Relaxed crystal structures

P2Te2O9 (Cc), relaxed in r2SCAN:
{"group": "Cc", "cell": {"a": 5.368, "b": 13.651, "c": 9.594, "beta": 103.45}, "sites": [["P", "4a", 0, 0.0969, 0], ["P", "4a", 0.0596, 0.1835, 0.5912], ["Te", "4a", 0.0253, 0.4695, 0.0575], ["Te", "4a", 0.2568, 0.2105, 0.2946], ["O", "4a", 0.007, 0.2037, 0.9516], ["O", "4a", 0.011, 0.1913, 0.4267], ["O", "4a", 0.0415, 0.2834, 0.6619], ["O", "4a", 0.0738, 0.0932, 0.1652], ["O", "4a", 0.192, 0.0342, 0.9416], ["O", "4a", 0.2289, 0.445, 0.4414], ["O", "4a", 0.331, 0.1413, 0.6469], ["O", "4a", 0.3581, 0.3843, 0.1314], ["O", "4a", 0.4762, 0.1083, 0.3873]]}

MgMoTeO6 (P21212), relaxed in r2SCAN:
{"group": "P2_12_12", "cell": {"a": 5.28, "b": 5.024, "c": 8.969}, "sites": [["Mg", "2a", 0, 0, 0.9672], ["Te", "2b", 0, 0.5, 0.2416], ["Mo", "2b", 0, 0.5, 0.6922], ["O", "4c", 0.6691, 0.7782, 0.8962], ["O", "4c", 0.1726, 0.7659, 0.7951], ["O", "4c", 0.2159, 0.3506, 0.5778]]}

HfMo2Te2O12 (P-421c), relaxed in r2SCAN:
{"group": "P-42_1c", "cell": {"a": 5.219, "c": 17.507}, "sites": [["Hf", "2a", 0, 0, 0], ["Te", "4d", 0, 0.5, 0.1218], ["Mo", "4d", 0.5, 0, 0.1517], ["O", "8e", 0.8087, 0.306, 0.0516], ["O", "8e", 0.2412, 0.1771, 0.1008], ["O", "8e", 0.6418, 0.2189, 0.2107]]}

PbMoTeO6 (P-421m), relaxed in r2SCAN:
{"group": "P-42_1m", "cell": {"a": 5.408, "c": 9.584}, "sites": [["Pb", "2a", 0, 0, 0], ["Te", "2c", 0, 0.5, 0.2751], ["Mo", "2c", 0, 0.5, 0.6745], ["O", "4e", 0.1844, 0.6844, 0.147], ["O", "4e", 0.2131, 0.7131, 0.77], ["O", "4e", 0.3223, 0.8223, 0.4346]]}

HfMoO4(TeO3) (R3), relaxed in r2SCAN:
{"group": "R3", "cell": {"a": 5.508, "c": 21.982}, "sites": [["Hf", "3a", 0, 0, 0], ["Mo", "3a", 0, 0, 0.7533], ["Te", "3a", 0, 0, 0.2444], ["O", "3a", 0, 0, 0.8311], ["O", "9b", 0.3276, 0.25, 0.0602], ["O", "9b", 0.0754, 0.3473, 0.9524]]}

HfMoO4(TeO3) (P3m1), no spin, relaxed in r2SCAN:
{"group": "P3m1", "cell": {"a": 5.91, "c": 4.907}, "sites": [["Hf", "1a", 0, 0, 0], ["Mo", "1b", "1/3", "2/3", 0.3806], ["Te", "1c", "2/3", "1/3", 0.9886], ["O", "1b", "1/3", "2/3", 0.7254], ["O", "3d", 0.1668, 0.8332, 0.2626], ["O", "3d", 0.8252, 0.1748, 0.8007]]}

HfMoO4(TeO3) (Cm), no spin, relaxed in r2SCAN:
{"group": "Cm", "cell": {"a": 9.843, "b": 5.762, "c": 6.458, "beta": 93.98}, "sites": [["Hf", "2a", 0, 0, 0], ["Mo", "2a", 0.3354, 0, 0.2909], ["Te", "2a", 0.6552, 0, 0.703], ["O", "2a", 0.3785, 0, 0.5538], ["O", "2a", 0.1544, 0, 0.2501], ["O", "4b", 0.4046, 0.2525, 0.1806], ["O", "2a", 0.8386, 0, 0.7937], ["O", "4b", 0.6027, 0.2428, 0.8669]]}

HfMoO4(TeO3) (P21/c), no spin, relaxed in r2SCAN:
{"group": "P2_1/c", "cell": {"a": 5.761, "b": 11.272, "c": 9.451, "beta": 83.33}, "sites": [["Hf", "4e", 0.7516, 0.9111, 0.7314], ["Mo", "4e", 0.7641, 0.9025, 0.1239], ["Te", "4e", 0.2933, 0.8144, 0.4963], ["O", "4e", 0.777, 0.8451, 0.9485], ["O", "4e", 0.6667, 0.713, 0.7434], ["O", "4e", -0.0412, 0.0415, 0.8503], ["O", "4e", 0.4444, 0.9823, 0.851], ["O", "4e", 0.7939, 0.0655, 0.618], ["O", "4e", 0.0595, 0.8417, 0.6484], ["O", "4e", 0.5355, 0.8839, 0.578]]}

HfMoO4(TeO3) (P3m1), relaxed in r2SCAN:
{"group": "P3m1", "cell": {"a": 5.91, "c": 4.909}, "sites": [["Hf", "1a", 0, 0, 0], ["Mo", "1b", "1/3", "2/3", 0.3804], ["Te", "1c", "2/3", "1/3", 0.9886], ["O", "1b", "1/3", "2/3", 0.7251], ["O", "3d", 0.1668, 0.8332, 0.2625], ["O", "3d", 0.8252, 0.1748, 0.8008]]}
